Relaxed crystal structures

Ge3F8 (P21/c), relaxed in r2SCAN+rVV10:
{"group": "P2_1/c", "cell": {"a": 4.86, "b": 5.039, "c": 12.605, "beta": 111.89}, "sites": [["Ge", "2a", 0, 0, 0], ["Ge", "4e", 0.3747, 0.0926, 0.3317], ["F", "4e", 0.0158, 0.5602, 0.3623], ["F", "4e", 0.219, 0.6952, 0.0584], ["F", "4e", 0.3317, 0.1867, 0.0375], ["F", "4e", 0.4127, 0.0799, 0.752]]}

GeF2 (P212121), relaxed in r2SCAN+rVV10:
{"group": "P2_12_12_1", "cell": {"a": 4.458, "b": 5.118, "c": 8.019}, "sites": [["Ge", "4a", 0.2521, 0.0053, 0.1271], ["F", "4a", 0.5399, 0.0887, 0.9725], ["F", "4a", 0.4309, 0.2337, 0.2841]]}

GeF2 (P212121), relaxed in r2SCAN:
{"group": "P2_12_12_1", "cell": {"a": 4.684, "b": 5.098, "c": 8.198}, "sites": [["Ge", "4a", 0.2683, 0.0085, 0.1272], ["F", "4a", 0.5396, 0.0997, 0.9775], ["F", "4a", 0.4147, 0.2513, 0.2795]]}

BaGeF6 (R-3m), relaxed in r2SCAN+rVV10:
{"group": "R-3m", "cell": {"a": 7.29, "c": 7.061}, "sites": [["Ge", "3a", 0, 0, 0], ["Ba", "3b", 0, 0, 0.5], ["F", "18h", 0.1144, 0.8856, 0.1523]]}

BaGeF6 (R-3), relaxed in r2SCAN+rVV10:
{"group": "R-3", "cell": {"a": 7.211, "c": 7.058}, "sites": [["Ge", "3a", 0, 0, 0], ["Ba", "3b", 0, 0, 0.5], ["F", "18f", 0.1561, 0.9301, 0.1525]]}

Cs2GeF6 (Fm-3m), relaxed in r2SCAN+rVV10:
{"group": "Fm-3m", "cell": {"a": 8.857}, "sites": [["Ge", "4a", 0, 0, 0], ["Cs", "8c", 0.25, 0.25, 0.25], ["F", "24e", 0.204, 0, 0]]}

K2GeF6 (P-3m1), relaxed in r2SCAN:
{"group": "P-3m1", "cell": {"a": 5.611, "c": 4.614}, "sites": [["Ge", "1a", 0, 0, 0], ["K", "2d", "1/3", "2/3", 0.7013], ["F", "6i", 0.1539, 0.8461, 0.2195]]}
